Relaxed structures: Au3Ta on amorphous SiO2

The learned potential PET-MAD made the oxide and the electrode by melting and quenching. DFT then relaxed the atoms toward forces of 0.1 eV/Å.

A periodic stack of oxide and electrode (Au53O68Si34Ta17), relaxed in r2SCAN:
172
Lattice="10.5 0 0 0 10.5 0 0 0 26.5372" pbc="T T T"
Si 5.391 1.618 0.061
Si 2.252 7.852 0.161
O 6.531 8.219 0.205
O 3.948 2.274 0.313
O 1.763 6.309 0.332
Si 5.066 8.964 0.372
O 9.006 9.377 0.379
O 8.301 3.723 0.598
Si 2.771 3.09 1.047
Si 7.918 8.417 1.064
O 6.434 1.947 1.243
O 1.863 8.841 1.386
O 8.731 7.066 1.532
Si 7.815 2.623 1.753
O 1.787 2.115 1.868
O 4.722 9.085 1.937
O 8.905 1.448 2.091
O 3.436 4.165 2.075
O 7.394 9.105 2.42
Si 1.604 9.402 2.907
O 0.027 9.896 2.907
Si 5.888 9.252 3.006
Si 9.04 6.671 3.071
O 7.464 3.288 3.198
Si 9.591 0.669 3.371
Si 1.743 1.756 3.444
O 2.379 0.24 3.467
O 10.226 5.576 3.516
O 5.883 0.216 3.662
Si 3.576 4.161 3.695
O 7.656 6.2 3.778
O 2.212 8.187 3.815
O 0.209 1.706 3.988
O 5.62 8.062 4.025
O 5.043 3.696 4.148
O 9.708 7.773 4.133
O 2.553 2.962 4.206
O 3.287 5.668 4.234
O 8.445 0.283 4.482
Si 6.553 3.309 4.554
Si 10.39 6.483 4.936
Si 2.77 7.082 4.869
Si 6.869 0.383 4.951
O 6.613 1.913 5.402
Si 7.64 5.923 5.396
O 7.11 4.419 5.586
O 1.346 6.646 5.609
Si 5.6 8.146 5.636
O 3.968 7.737 5.825
O 6.319 9.645 5.925
O 9.192 6.019 5.958
O 6.632 6.978 6.113
Au 1.79 2.086 6.619
Au 0.24 8.551 8.159
Au 2.986 8.547 8.308
Au 3.295 3.354 8.51
Au 0.543 3.7 8.486
Au 0.481 0.799 8.575
Au 8.453 1.942 8.589
Au 5.99 3.237 8.632
Au 3.21 0.685 8.719
Au 2.898 5.938 8.732
Au 8.322 9.815 8.681
Au 8.482 4.592 8.763
Au 5.646 8.485 8.824
Au 5.86 0.64 9.019
Au 8.173 7.207 8.956
Au 5.679 5.848 9.051
Au 0.295 6.3 9.723
Ta 1.52 9.289 10.477
Ta 9.534 0.526 10.899
Au 4.334 4.094 11.019
Au 1.66 4.248 11.062
Au 3.681 7.277 11.13
Au 9.609 3.245 11.221
Au 7.022 4.294 11.198
Ta 9.501 8.428 11.236
Au 6.645 9.57 11.31
Au 1.744 1.408 11.392
Au 3.835 9.989 11.923
Au 6.375 6.926 11.953
Au 7.023 1.672 12.176
Au 9.111 5.958 12.219
Ta 1.251 6.939 12.376
Au 4.156 2.117 12.915
Ta 0.977 9.685 13.088
Ta 3.136 5.154 13.321
Ta 8.379 9.955 13.327
Au 10.167 1.583 13.518
Au 0.445 4.354 13.615
Ta 5.639 4.543 13.607
Au 8.257 3.837 13.805
Ta 4.324 7.641 13.755
Au 5.685 10.331 14.203
Ta 9.706 7.761 14.336
Au 7.144 6.797 14.767
Au 3.002 9.906 14.864
Au 2.029 1.983 14.959
Ta 1.877 7.334 15.117
Ta 7.732 1.577 15.153
Au 5.032 2.577 15.497
Ta 10.386 10.165 15.578
Au 1.992 4.645 15.771
Ta 4.549 5.728 15.835
Ta 7.599 9.257 15.976
Ta 10.002 2.849 16.067
Ta 7.146 4.314 16.211
Au 9.552 5.599 16.175
Au 4.897 8.472 16.484
Au 3.589 0.846 17.272
Au 9.707 8.125 17.364
Au 6.21 0.709 17.509
Au 1.818 9.067 17.496
Au 8.88 0.736 17.733
Au 1.009 1.245 17.811
Au 3.629 3.722 17.818
Au 2.737 6.528 17.802
Au 6.221 6.187 17.983
Au 0.967 4.031 18.299
Au 8.841 3.69 18.421
Au 6.2 3.369 18.465
Au 7.171 8.672 18.529
O 3.285 10.079 20.407
O 3.281 2.454 20.625
O 4.564 4.932 20.64
O 7.83 0.808 20.685
O 4.971 7.685 20.734
O 9.933 9.478 20.832
Si 4.485 9.213 21.133
Si 2.909 0.985 21.212
O 5.765 2.655 21.157
O 5.584 10.427 21.188
Si 4.347 3.466 21.341
O 1.305 0.939 21.359
Si 6.486 1.252 21.501
Si 8.583 10.13 21.52
Si 4.888 6.25 21.568
Si 0.351 10.293 21.949
O 7.513 9.085 22.176
O 6.198 5.774 22.48
O 3.622 6.328 22.59
O 3.938 8.933 22.637
O 9.511 0.41 22.663
O 3.688 0.981 22.67
O 3.838 3.768 22.867
O 7.054 1.483 23.009
O 1.161 9.378 22.995
Si 4.095 10.206 23.617
Si 3.556 5.151 23.712
Si 6.928 8.992 23.711
O 5.685 10.05 24.02
Si 6.272 5.997 24.136
O 6.268 7.606 24.129
Si 7.418 1.989 24.496
O 8.41 3.268 24.486
O 2.124 5.228 24.452
O 8.314 9.133 24.516
Si 1.419 9.623 24.576
O 4.856 5.385 24.697
O 2.924 10.252 24.751
O 7.509 5.506 25.093
O 5.992 2.261 25.23
O 0.169 10.468 25.182
O 1.427 8.229 25.356
O 8.208 0.967 25.475
Si 9.108 10.14 25.497
Si 8.615 4.396 25.646
O 10.144 5.011 25.644
Si 1.277 5.116 25.851
O 3.848 8.059 26.332
O 5.2 0.013 26.458
O 1.803 3.749 26.496

A periodic stack of oxide and electrode (Au53O68Si34Ta17), relaxed in r2SCAN:
172
Lattice="10.5 0 0 0 10.5 0 0 0 27.2053" pbc="T T T"
O 3.956 10.386 0.081
O 3.006 3.482 0.535
O 5.607 8.405 0.81
O 10.373 7.415 1.041
Si 7.01 7.625 0.952
Si 0.862 6.146 1.218
O 8.154 8.701 1.297
Si 4.591 9.56 1.296
O 0.046 4.748 1.432
O 1.947 1.247 1.773
O 10.343 9.991 1.844
Si 2.754 2.672 1.943
O 3.33 8.754 1.925
Si 9.621 8.543 1.954
O 6.872 6.471 2.115
O 5.361 0.164 2.198
Si 0.558 0.784 2.518
O 10.159 2.172 2.518
O 1.792 6.613 2.478
O 4.131 2.391 2.713
Si 0.207 3.711 2.681
O 4.325 6.419 2.815
O 1.815 3.581 2.907
Si 3.087 7.477 2.89
Si 5.811 6.808 3.293
Si 4.946 1.166 3.398
O 9.408 8.008 3.475
O 5.943 8.447 3.582
O 10.01 4.517 3.853
O 0.871 0.264 4.024
O 6.187 1.862 4.167
O 4.039 0.266 4.402
O 3.018 8.144 4.364
O 7.652 4.059 4.929
O 6.074 6.497 4.891
Si 9.206 7.883 5.088
Si 9.153 4.664 5.198
Si 6.205 8.141 5.188
Si 3.591 9.428 5.203
Si 7.043 2.588 5.336
O 9.231 6.288 5.512
O 7.737 8.462 5.601
Si 0.762 10.244 5.56
O 8.293 1.634 5.716
O 10.335 8.887 5.707
O 4.971 8.878 5.971
O 2.284 9.878 6.067
O 9.885 3.631 6.237
O 0.191 0.98 6.428
O 6.112 2.789 6.668
Si 9.488 2.066 6.797
Au 1.749 4.754 7.062
Au 2.362 7.061 8.217
Ta 6.117 2.995 8.544
Au 8.114 5.225 8.529
Au 3.466 3.707 8.811
Au 5.378 5.911 8.776
Au 10.172 7.358 8.843
Au 4.015 0.911 8.966
Au 7.388 8.044 9.024
Au 1.913 9.559 9.113
Au 9.453 10.198 9.087
Ta 8.745 2.471 9.325
Au 0.25 4.567 9.296
Au 4.653 8.639 9.314
Ta 6.78 0.364 9.432
Au 1.117 1.781 9.442
Au 3.279 6.313 10.645
Au 6.732 4.501 10.884
Au 4.578 2.41 11.23
Au 8.592 6.629 11.316
Au 0.178 8.826 11.33
Au 2.083 3.704 11.436
Ta 8 9.37 11.478
Au 2.426 0.294 11.646
Ta 9.859 1.034 11.593
Ta 7.285 1.872 11.574
Ta 5.878 7.215 11.56
Au 9.555 3.827 11.746
Au 0.784 6.096 11.876
Au 5.343 10.135 11.867
Ta 4.528 4.87 12.562
Au 3.466 8.194 12.677
Ta 3.11 2.705 13.748
Au 5.741 2.079 13.835
Au 7.102 4.7 13.775
Au 0.899 1.128 13.905
Au 0.815 8.17 13.857
Au 6.859 8.655 13.858
Au 9.098 6.573 14.036
Au 8.592 2.27 14.054
Ta 2.527 5.667 14.129
Au 9.16 10.039 14.089
Au 3.618 0.033 14.326
Au 0.339 4.004 14.27
Ta 5.089 6.73 14.58
Ta 5.009 4.214 15.534
Ta 6.995 0.495 15.637
Au 2.893 8.176 15.627
Ta 0.702 6.31 16.037
Ta 8.175 8.082 16.229
Au 2.349 3.519 16.27
Au 8.595 5.138 16.33
Au 5.434 8.928 16.273
Ta 4.402 1.569 16.414
Au 0.217 9.006 16.501
Au 1.501 0.95 16.688
Au 9.946 2.79 16.808
Au 7.105 2.838 16.931
Ta 3.36 5.969 17.155
Au 6.197 6.174 17.179
Au 8.88 0.303 17.523
Au 3.332 9.985 17.971
Au 4.613 3.665 18.229
Au 0.916 4.788 18.241
Au 6.048 0.477 18.305
Au 9.527 6.921 18.352
Au 1.746 7.694 18.561
Au 7.297 8.479 18.721
Au 4.569 7.782 18.979
Au 3.238 5.491 19.812
O 0.576 2.848 20.017
O 2.913 1.719 20.686
O 5.383 0.497 20.934
O 6.566 5.196 20.906
Si 1.331 1.726 21.001
O 0.736 0.212 21.058
O 0.466 7.92 21.207
Si 4.334 1.706 21.429
Si 0.142 3.748 21.359
O 9.029 3.82 21.354
O 5.073 3.114 21.498
O 0.689 5.254 21.694
Si 7.963 4.977 21.762
O 8.825 6.346 21.814
Si 0.6 9.377 21.98
Si 5.695 4.462 22.124
Si 10.413 6.637 22.067
O 0.935 2.664 22.313
Si 5.281 10.328 22.449
O 4.557 8.886 22.544
O 4.195 1.005 22.909
O 1.931 9.267 22.893
O 9.721 9.402 22.864
O 7.087 4.369 23.036
O 4.529 5.147 22.987
O 6.638 10.431 23.308
O 0.027 7.086 23.646
Si 3.276 8.677 23.559
O 3.141 7.113 23.935
Si 9.546 8.325 24.102
O 8.096 7.625 24.275
O 0.226 1.216 24.379
Si 4.21 5.963 24.36
O 5.591 6.696 24.805
Si 6.71 0.091 24.94
O 3.619 9.498 24.892
O 8.162 0.702 25.347
Si 6.854 7.557 25.322
O 5.409 0.941 25.415
O 9.921 9.256 25.39
Si 9.763 0.396 25.458
O 3.577 4.957 25.476
O 2.693 1.351 25.562
Si 1.163 1.863 25.599
O 6.494 9.117 25.562
Si 3.921 0.326 25.76
O 1.312 3.478 25.763
Si 2.427 4.426 26.525
O 0.115 1.119 26.69
O 7.321 6.921 26.733
O 1.775 5.801 27.115

A periodic stack of oxide and electrode (Au53O68Si34Ta17), relaxed in r2SCAN:
172
Lattice="10.5 0 0 0 10.5 0 0 0 27.7155" pbc="T T T"
Si 2.641 5.501 0.142
Si 1.175 9.751 0.217
O 0.554 8.293 0.444
O 0.211 2.312 0.478
Si 10.436 6.812 0.5
O 1.106 5.695 0.666
O 6.252 8.611 0.975
O 3.47 4.619 1.245
Si 3.574 2.986 1.315
O 1.13 0.123 1.592
O 9.325 6.865 1.662
Si 0.846 1.709 1.855
O 4.871 2.392 2.081
O 2.252 2.469 2.105
O 6.812 0.501 2.287
Si 6.517 9.378 2.348
Si 5.974 1.697 3.039
O 5.015 9.291 3.007
O 10.316 1.919 3.099
Si 8.925 7.412 3.113
O 7.787 8.596 3.063
O 6.819 2.919 3.696
O 8.393 6.107 3.906
O 10.339 7.804 3.869
O 2.823 0.419 4.13
Si 4.297 10.17 4.158
O 5.312 0.933 4.334
Si 10.07 2.422 4.631
O 10.126 4.061 4.627
O 4.251 5.115 5.05
Si 9.105 5.259 5.087
O 1.872 6.199 5.08
Si 0.597 7.231 5.196
O 8.582 2.099 5.305
Si 7.245 3.111 5.258
O 4.09 9.048 5.298
Si 2.338 1.178 5.518
O 0.796 1.707 5.458
O 3.289 2.481 5.739
O 7.843 4.528 5.777
O 1.251 8.553 5.879
Si 4.248 3.753 6.019
Si 3.186 5.971 6.034
O 9.958 6.339 5.972
O 5.792 3.139 6.102
Si 2.812 8.885 6.292
O 2.573 0.004 6.676
O 3.294 7.386 6.875
O 3.355 4.701 7.126
Au 10.371 10.279 7.854
Au 7.68 10.174 8.313
Au 6.504 3.544 8.561
Au 6.549 7.715 8.896
Au 9.143 2.913 9.134
Au 8.372 5.704 9.14
Au 5.11 9.968 9.102
Au 4.225 2.024 9.174
Au 1.24 1.878 9.261
Au 2.665 4.223 9.485
Au 9.383 8.245 9.8
Au 5.31 5.548 10.01
Au 1.415 9.68 10.093
Ta 9.425 0.465 10.244
Ta 6.806 1.497 10.401
Au 3.621 8.086 10.572
Au 10.474 4.68 10.855
Ta 7.429 4.105 11.125
Au 3.63 0.409 11.332
Au 1.011 7.308 11.457
Ta 4.767 3.209 11.718
Au 6.075 7.636 11.685
Ta 1.966 2.951 11.792
Au 3.19 5.648 11.841
Au 8.774 6.673 12.044
Au 7.954 9.618 12.044
Au 9.145 2.321 12.178
Au 0.779 0.579 12.47
Au 6.255 1.118 12.954
Ta 2.352 8.934 13.237
Au 5.833 5.391 13.282
Ta 0.889 5.404 13.46
Au 10.122 8.674 13.665
Au 5.057 9.182 13.697
Au 8.662 4.48 13.777
Ta 3.43 1.184 13.893
Ta 3.29 4.083 14.125
Ta 0.57 2.748 14.298
Au 7.394 7.715 14.333
Au 8.718 0.591 14.545
Au 3.417 6.785 14.576
Ta 5.812 3.13 14.752
Ta 0.977 0.177 15.26
Au 9.616 6.515 15.528
Au 6.004 0.609 15.678
Ta 1.379 7.998 15.883
Ta 8.493 2.856 15.965
Ta 3.601 9.657 16.005
Au 1.335 4.849 16.085
Au 7.125 5.244 16.09
Au 5.431 7.517 16.281
Ta 3.192 2.095 16.439
Au 4.271 4.799 16.544
Au 9.458 9.351 16.699
Au 0.456 2.303 17.193
Ta 6.134 2.799 17.486
Au 6.787 9.472 17.741
Au 9.361 4.539 18.05
Au 1.789 10.365 17.981
Au 8.374 1.283 18.069
Au 3.201 7.663 18.05
Au 4.583 0.584 18.338
Au 8.349 7.218 18.256
Au 0.528 7.642 18.443
Au 1.474 5.084 18.808
Au 2.685 2.609 19.025
Au 6.878 4.92 19.054
Au 5.699 7.431 19.165
Au 4.167 5.088 19.285
Au 5.441 2.701 20.144
O 7.971 0.848 20.245
O 10.042 2.65 20.81
Si 9.278 1.219 21.145
O 10.459 0.081 21.171
O 0.369 7.832 21.237
O 0.798 5.026 21.506
Si 6.796 1.417 21.71
O 5.991 10.481 21.917
Si 10.444 3.678 21.983
Si 0.117 9.239 22.078
Si 0.843 6.541 22.155
O 8.323 1.487 22.444
O 2.316 6.912 22.738
O 9.155 4.289 22.776
O 9.181 9.15 22.805
O 6.048 2.389 22.917
O 0.765 2.785 23.084
O 4.103 8.853 23.068
O 1.418 9.338 23.071
Si 5.413 9.791 23.271
O 10.266 6.566 23.367
Si 2.636 8.323 23.516
O 6.688 8.924 23.836
Si 9.547 5.267 24.013
Si 8.264 9.256 24.115
O 4.958 0.479 24.3
Si 5.53 2.016 24.397
Si 0.664 3.008 24.694
O 8.394 0.209 24.794
O 0.227 4.559 24.886
O 8.254 5.685 24.869
O 4.467 3.095 24.976
O 2.579 8.079 25.126
O 8.871 8.227 25.192
O 2.028 2.521 25.372
O 10.051 2.195 25.513
O 6.648 1.983 25.577
Si 8.415 6.892 25.943
Si 7.563 0.762 26.065
Si 3.299 3.199 26.076
O 4.836 8.474 26.34
O 2.849 4.712 26.45
Si 3.281 8.253 26.579
O 6.8 9.987 26.646
O 7.051 7.217 26.715
O 0.318 0.061 26.833
O 9.621 6.434 26.893
Si 10.057 1.486 26.955
Si 6.242 8.567 27.089
O 8.498 1.27 27.279
O 2.672 9.533 27.369
O 3.635 2.453 27.489
O 3.18 6.985 27.58

A periodic stack of oxide and electrode (Au53O68Si34Ta17), relaxed in r2SCAN:
172
Lattice="10.5 0 0 0 10.5 0 0 0 26.6519" pbc="T T T"
Si 0.936 2.255 0.004
O 2.925 8.661 0.031
Si 6.877 3.922 0.261
O 5.581 4.873 0.35
O 10.011 2.633 0.697
Si 4.085 5.334 0.741
O 8.208 4.636 0.824
O 8.251 9.391 1.029
O 2.043 2.03 1.125
O 6.694 2.583 1.15
O 0.231 5.105 1.294
Si 9.554 4.001 1.446
O 4.041 6.754 1.531
Si 2.946 7.952 1.502
O 3.416 4.22 1.69
O 1.491 7.361 1.85
O 4.43 1.807 2.068
Si 3.091 2.707 2.14
O 9.348 7.204 2.058
Si 0.261 6.424 2.242
Si 8.754 8.669 2.382
Si 5.932 2.187 2.515
O 3.298 9.088 2.569
O 9.342 3.779 3.046
O 9.954 9.418 3.155
O 6.781 1.035 3.29
O 7.444 8.689 3.331
O 2.447 2.772 3.617
O 5.795 3.429 3.575
O 6.75 6.173 3.692
O 0.303 1.232 3.809
O 0.345 5.845 3.768
Si 3.791 9.281 4.084
Si 6.527 7.724 4.213
O 4.208 0.34 4.27
Si 9.996 4.567 4.319
O 5.036 8.268 4.324
Si 10.141 10.389 4.434
Si 1.296 2.228 4.612
Si 7.307 0.939 4.838
O 8.674 0.192 5.019
O 0.445 3.532 5.13
Si 6.011 3.315 5.184
Si 7.32 5.769 5.194
O 2.643 9.053 5.181
O 8.798 5.13 5.263
O 7.402 2.476 5.388
O 7.173 7.328 5.707
O 0.436 9.844 5.717
O 6.211 0.225 5.812
Si 4.68 0.82 5.754
O 1.916 1.364 5.819
O 4.799 2.451 5.838
O 6.229 4.759 5.853
Si 2.025 10.206 6.248
O 3.707 0.125 6.815
Au 2.523 4.097 7.634
Au 1.791 6.744 8.113
Au 8.457 2.636 8.223
Au 9.858 0.063 8.346
Au 10.103 5.022 8.409
Au 9.725 7.803 8.43
Au 4.289 7.696 8.508
Au 7.168 0.169 8.593
Au 6.982 7.795 8.633
Au 1.819 9.456 8.582
Au 7.329 5.062 8.701
Au 0.703 2.325 9.022
Au 4.553 10.449 9.016
Au 4.599 5.051 9.355
Au 3.48 2.365 9.697
Ta 6.199 2.68 10.036
Ta 1.885 4.786 10.138
Ta 8.779 1.371 10.613
Au 8.425 9.02 10.692
Ta 9.52 3.91 10.92
Au 10.13 6.693 10.976
Au 2.348 7.502 10.983
Au 5.269 8.076 11.025
Ta 5.998 0.341 11.309
Au 2.86 10.404 11.269
Au 6.601 5.375 11.384
Ta 1.461 2.45 11.697
Au 0.148 10.444 11.918
Au 4.155 3.778 11.996
Ta 7.031 2.936 12.626
Ta 1.171 5.065 12.761
Au 8.791 5.322 13.143
Au 4.369 6.335 13.067
Au 8.128 8.009 13.138
Au 8.057 0.3 13.225
Ta 4.327 1.247 13.247
Ta 9.867 2.555 13.337
Au 0.432 7.701 13.445
Ta 2.978 8.67 13.478
Ta 5.604 9.139 13.492
Au 1.553 0.463 14.271
Au 2.39 3.109 14.358
Ta 5.15 3.759 14.633
Au 6.522 6.169 14.799
Au 2.397 5.825 15.145
Ta 6.358 1.319 15.162
Ta 7.821 3.76 15.245
Au 9.776 9.538 15.263
Au 0.091 4.323 15.354
Au 9.203 6.792 15.609
Au 3.961 10.396 15.644
Ta 4.365 7.636 15.731
Au 7.09 8.893 15.694
Au 9.729 1.632 15.841
Ta 1.731 8.46 15.897
Au 3.899 2.404 16.726
Au 4.776 5.04 17.286
Au 5.958 0.055 17.736
Au 6.832 2.744 17.669
Au 1.876 4.125 17.705
Au 7.555 5.527 17.722
Au 9.577 3.543 17.91
Au 1.09 1.375 17.986
Au 2.65 6.864 18.022
Au 10.417 6.305 18.082
Au 2.947 9.725 18.097
Au 8.679 0.566 18.189
Au 8.123 8.265 18.223
Au 0.265 9.127 18.21
Au 5.387 7.718 18.256
O 4.434 3.859 19.854
O 7.004 3.192 20.803
O 2.147 2.161 20.898
O 9.854 3.208 20.898
Si 3.234 3.433 20.944
Si 5.58 3.971 21.075
O 1.941 4.47 21.127
O 8.53 1.004 21.29
O 9.952 9.102 21.265
Si 0.918 3.187 21.429
Si 8.403 2.619 21.466
O 5.905 5.516 21.463
O 8.087 6.987 21.547
O 4.435 3.345 22.113
Si 9.289 10.365 22.14
Si 9.122 8.026 22.217
Si 6.86 6.378 22.448
O 8.322 9.298 22.941
O 0.735 2.944 23.015
O 8.204 2.909 23.035
O 10.303 0.526 23.212
O 6.178 7.643 23.19
O 10.004 7.218 23.306
O 7.446 5.39 23.573
O 1.7 5.126 23.823
Si 8.125 4.057 24.168
Si 0.687 3.953 24.258
O 2.779 7.417 24.311
O 4.445 9.426 24.359
Si 5.808 8.487 24.524
O 9.653 4.384 24.576
Si -0.001 0.075 24.769
Si 10.329 7.672 24.844
O 0.612 9.088 24.764
Si 2.143 6.113 25.002
Si 3.671 8.326 25.297
O 6.853 9.366 25.34
O 7.206 3.527 25.375
O 9.071 0.081 25.512
O 1.322 3.437 25.636
O 0.732 6.616 25.647
O 5.069 7.48 25.59
O 0.945 0.979 25.673
O 8.956 7.896 25.654
O 3.146 5.491 26.081
Si 8.267 9.307 26.079

A periodic stack of oxide and electrode (Au53O68Si34Ta17), relaxed in r2SCAN:
172
Lattice="10.5 0 0 0 10.5 0 0 0 27.4696" pbc="T T T"
O 5.296 4.88 0.187
Si 0.412 6.606 0.336
O 0.939 2.309 0.442
Si 0.042 3.68 0.552
O 7.095 10.243 0.567
O 4.234 8.694 0.693
O 0.693 5.11 0.909
O 0.438 10.23 0.894
Si 5.182 5.72 1.548
O 10.423 7.666 1.474
O 9.401 3.522 1.709
O 3.702 6.357 1.725
O 6.393 6.868 1.653
Si 3.567 7.978 1.968
Si 0.588 9.058 2.006
Si 7.117 0.226 2.077
O 5.963 1.417 2.068
O 2.125 8.634 2.279
O 8.587 0.807 2.463
O 5.785 4.973 2.913
O 8.458 5.671 3.024
Si 9.238 4.262 3.134
Si 6.931 6.182 3.056
O 6.802 9.549 3.173
O 4.44 8.227 3.281
Si 5.156 1.712 3.41
O 10.393 9.663 3.366
Si 9.668 0.599 3.662
O 3.791 2.551 3.709
O 0.36 1.739 3.805
O 0.206 4.379 3.853
O 4.734 0.254 3.987
Si 5.8 8.574 4.044
O 8.385 3.327 4.127
O 6.686 7.215 4.274
O 6.221 2.279 4.478
Si 0.567 3.076 4.755
O 8.796 0.851 5.045
Si 3.369 2.458 5.309
O 2 3.236 5.445
Si 8.599 2.431 5.464
O 5.228 8.983 5.568
Si 4.642 10.493 5.593
O 3.253 0.877 5.854
O 10.039 2.937 6.02
Si 5.98 2.358 6.075
O 4.564 3.152 6.214
O 5.723 0.809 6.529
O 7.453 2.778 6.579
Au 1.835 1.216 8.719
Au 10.209 3.001 8.823
Au 4.726 0.926 8.897
Au 5.584 6.263 8.917
Au 4.49 8.725 8.852
Au 10.483 5.724 9.126
Au 2.218 4.068 9.171
Au 7.824 4.399 9.177
Au 4.952 3.67 9.329
Au 8.098 7.2 9.562
Au 8.094 1.573 9.748
Au 2.482 6.856 9.684
Au 9.532 9.733 9.722
Au 1.715 9.586 10.52
Au 6.874 9.551 10.574
Ta 3.092 2.087 10.951
Ta 0.293 1.495 11.088
Au 10.309 7.554 11.156
Ta 4.194 10.046 11.243
Au 5.904 1.842 11.326
Ta 4.851 7.422 11.345
Au 9.197 3.719 11.544
Au 6.399 4.981 11.47
Au 3.289 5.036 11.807
Ta 2.392 7.677 12.468
Ta 9.137 10.073 12.51
Au 7.359 7.439 12.579
Au 0.458 5.512 12.796
Au 1.692 3.024 12.986
Ta 1.35 0.123 13.117
Au 6.616 0.021 13.252
Au 4.678 3.13 13.329
Au 3.933 0.559 13.742
Au 9.585 2.057 13.739
Au 7.353 3.801 13.82
Ta 5.102 5.772 13.81
Ta 10.402 8.089 13.8
Au 4.735 8.431 14
Au 8.72 6.102 14.745
Au 2.148 6.595 15.022
Ta 7.908 8.767 14.974
Au 0.607 4.137 15.295
Ta 2.241 9.303 15.32
Au 1.908 1.603 15.546
Ta 10.079 10.494 15.502
Ta 7.601 1.163 15.581
Au 3.333 4.175 15.581
Au 4.948 1.818 15.964
Ta 5.942 4.451 16.13
Au 8.575 3.813 16.299
Au 5.656 9.574 16.329
Ta 4.635 6.803 16.393
Ta 10.315 7.859 16.562
Au 7.409 6.943 17.151
Au 3.321 0.009 17.705
Au 10.428 5.372 17.68
Ta 8.27 9.838 17.71
Au 10.417 2.302 17.75
Au 2.441 7.942 17.831
Au 0.619 10.089 18.031
Au 2.693 5.297 18.119
Au 2.555 2.584 18.174
Au 7.757 2.106 18.27
Au 5.199 2.926 18.568
Au 5.476 5.54 18.719
Au 5.044 8.185 18.876
Au 5.702 0.338 19.048
Au 9.443 7.678 19.07
Au 9.371 0.572 19.967
Au 7.323 9.025 20.154
O 8.51 4.742 20.411
O 0.576 3.565 20.778
O 0.315 6.26 20.751
Si 10.062 4.803 21.026
O 1.66 1.109 21.623
O 1.622 8.685 21.653
Si 7.923 5.11 21.942
Si 0.797 2.478 22.018
O 7.785 6.726 22.011
Si 1.026 7.169 21.964
O 9.818 1.896 22.322
Si 9.073 0.257 22.357
Si 1.437 10.167 22.417
O 6.591 4.411 22.509
O 2.166 6.116 22.473
O 8.349 9.156 22.509
O 9.421 4.771 22.572
O 7.651 0.889 22.894
O 10.295 7.381 22.97
Si 8.7 7.671 22.993
O 1.573 3.475 23.115
O 10.459 10.172 23.072
O 4.023 4.357 23.3
Si 2.465 4.822 23.442
Si 5.546 3.969 23.699
O 2.449 10.298 23.675
O 5.773 2.378 23.967
Si 7.158 1.563 24.238
O 8.254 7.165 24.458
O 8.322 2.602 24.723
O 2.176 5.509 24.919
O 1.638 8.264 25.011
O 5.895 4.731 25.076
Si 2.091 9.84 25.179
O 7.05 0.499 25.465
Si 2.362 6.945 25.662
O 3.937 7.29 25.832
O 1.041 0.344 25.926
Si 8.462 7.171 26.043
O 3.455 9.891 26.039
O 5.901 8.848 26.146
Si 8.661 2.759 26.282
O 8.411 8.749 26.449
Si 7.159 9.773 26.509
O 9.845 3.823 26.562
Si 6.501 4.781 26.564
O 9.89 6.639 26.569
Si 4.382 8.675 26.558
O 7.396 6.122 26.666
O 9.267 1.349 26.904
O 7.314 3.411 26.94
O 1.848 6.996 27.2
Si 0.317 0.915 27.268
